Relaxed surfaces of Y2NiZn (Fm-3m)

Miller indices refer to the conventional cell with roughly a = 7.0 Å. A slab's termination, or an adsorbate's site, needn't be the most stable one. Unless it was free, the lattice is the bulk crystal's, which may come from another functional.

A (110) slab (3 Ni, 6 Y and 3 Zn atoms), relaxed in r2SCAN:
12
Lattice="4.8995 0 0 0 6.929 0 0 0 20.1995" pbc="T T F"
Zn 0 3.464 7.588
Y 2.45 1.708 7.657
Y 2.45 5.22 7.657
Ni 0 0 8.076
Zn 2.45 0 10.1
Y 0 1.754 10.1
Ni 2.45 3.464 10.1
Y 0 5.175 10.1
Ni 0 0 12.123
Y 2.45 1.708 12.542
Y 2.45 5.22 12.542
Zn 0 3.464 12.612

A (110) slab with H added as an adsorbate (1 H, 6 Ni, 12 Y and 6 Zn atoms), relaxed in r2SCAN with the first 16 atoms held:
25
Lattice="4.8995 6.929 0 -4.8995 6.929 0 0 0 20.1995" pbc="T T F"
Zn 0 3.464 6.338
Zn 0 10.393 6.338
Y -2.45 5.22 6.407
Y 2.45 5.22 6.407
Y -2.45 8.637 6.407
Y 2.45 8.637 6.407
Ni 0 0 6.826
Ni 0 6.929 6.826
Y 0 1.754 8.85
Ni -2.45 3.464 8.85
Ni 2.45 3.464 8.85
Y 0 5.175 8.85
Zn -2.45 6.929 8.85
Zn 2.45 6.929 8.85
Y 0 8.683 8.85
Y 0 12.104 8.85
Ni 0.153 6.929 10.853
Ni -4.833 6.929 11.012
Zn 0.005 3.464 11.324
Y -2.452 5.237 11.305
Y 2.451 5.221 11.292
Y -2.452 8.621 11.305
Y 2.451 8.637 11.292
Zn 0.005 10.394 11.324
H -3.665 6.929 12.186

A (110) slab with H added as an adsorbate (1 H, 6 Ni, 12 Y and 6 Zn atoms), relaxed in r2SCAN with the first 16 atoms held:
25
Lattice="4.8995 6.929 0 -4.8995 6.929 0 0 0 20.1995" pbc="T T F"
Zn 0 3.464 6.338
Zn 0 10.393 6.338
Y -2.45 5.22 6.407
Y 2.45 5.22 6.407
Y -2.45 8.637 6.407
Y 2.45 8.637 6.407
Ni 0 0 6.826
Ni 0 6.929 6.826
Y 0 1.754 8.85
Ni -2.45 3.464 8.85
Ni 2.45 3.464 8.85
Y 0 5.175 8.85
Zn -2.45 6.929 8.85
Zn 2.45 6.929 8.85
Y 0 8.683 8.85
Y 0 12.104 8.85
Ni -4.856 6.93 10.879
Ni 0.048 6.929 10.879
Y -2.409 5.206 11.284
Y 2.471 5.211 11.294
Y -2.427 8.645 11.294
Y 2.488 8.651 11.284
Zn 0.055 10.394 11.319
Zn 0.058 3.461 11.442
H 1.632 3.464 12.403

A (110) slab with H added as an adsorbate (1 H, 6 Ni, 12 Y and 6 Zn atoms), relaxed in r2SCAN with the first 16 atoms held:
25
Lattice="4.8995 6.929 0 -4.8995 6.929 0 0 0 20.1995" pbc="T T F"
Zn 0 3.464 6.338
Zn 0 10.393 6.338
Y -2.45 5.22 6.407
Y 2.45 5.22 6.407
Y -2.45 8.637 6.407
Y 2.45 8.637 6.407
Ni 0 0 6.826
Ni 0 6.929 6.826
Y 0 1.754 8.85
Ni -2.45 3.464 8.85
Ni 2.45 3.464 8.85
Y 0 5.175 8.85
Zn -2.45 6.929 8.85
Zn 2.45 6.929 8.85
Y 0 8.683 8.85
Y 0 12.104 8.85
Ni 0 6.929 10.892
Ni 0 0 10.972
Zn 0 3.647 11.346
Y -2.57 5.224 11.313
Y 2.57 5.224 11.313
Y -2.57 8.634 11.313
Y 2.57 8.634 11.313
Zn 0 10.211 11.346
H 0 0 12.514

A (110) slab with CH3 added as an adsorbate (1 C, 3 H, 6 Ni, 12 Y and 6 Zn atoms), relaxed in r2SCAN with the first 16 atoms held:
28
Lattice="4.8995 6.929 0 -4.8995 6.929 0 0 0 20.1995" pbc="T T F"
Zn 0 3.464 6.338
Zn 0 10.393 6.338
Y -2.45 5.22 6.407
Y 2.45 5.22 6.407
Y -2.45 8.637 6.407
Y 2.45 8.637 6.407
Ni 0 0 6.826
Ni 0 6.929 6.826
Y 0 1.754 8.85
Ni -2.45 3.464 8.85
Ni 2.45 3.464 8.85
Y 0 5.175 8.85
Zn -2.45 6.929 8.85
Zn 2.45 6.929 8.85
Y 0 8.683 8.85
Y 0 12.104 8.85
Ni 0.178 6.936 10.821
Ni 4.72 6.935 10.82
Zn 0.002 3.46 11.313
Y 2.449 5.196 11.28
Y 2.449 8.66 11.283
Zn -0.001 10.391 11.313
Y -2.449 5.302 11.433
Y -2.448 8.554 11.422
C -2.441 6.86 13.328
H -3.329 6.311 13.689
H -1.554 6.303 13.68
H -2.433 7.771 13.947

A (110) slab with CH3 added as an adsorbate (1 C, 3 H, 6 Ni, 12 Y and 6 Zn atoms), relaxed in r2SCAN with the first 16 atoms held:
28
Lattice="4.8995 6.929 0 -4.8995 6.929 0 0 0 20.1995" pbc="T T F"
Zn 0 3.464 6.338
Zn 0 10.393 6.338
Y -2.45 5.22 6.407
Y 2.45 5.22 6.407
Y -2.45 8.637 6.407
Y 2.45 8.637 6.407
Ni 0 0 6.826
Ni 0 6.929 6.826
Y 0 1.754 8.85
Ni -2.45 3.464 8.85
Ni 2.45 3.464 8.85
Y 0 5.175 8.85
Zn -2.45 6.929 8.85
Zn 2.45 6.929 8.85
Y 0 8.683 8.85
Y 0 12.104 8.85
Ni 0.124 6.929 10.848
Ni 4.875 6.93 11.072
Zn -0.015 3.43 11.322
Y 2.416 5.207 11.283
Y -2.443 5.265 11.325
Y -2.443 8.593 11.325
Y 2.416 8.651 11.283
Zn -0.015 10.427 11.321
C -3.615 6.932 12.918
H -4.73 6.939 13.03
H -3.328 6.06 13.537
H -3.316 7.794 13.544
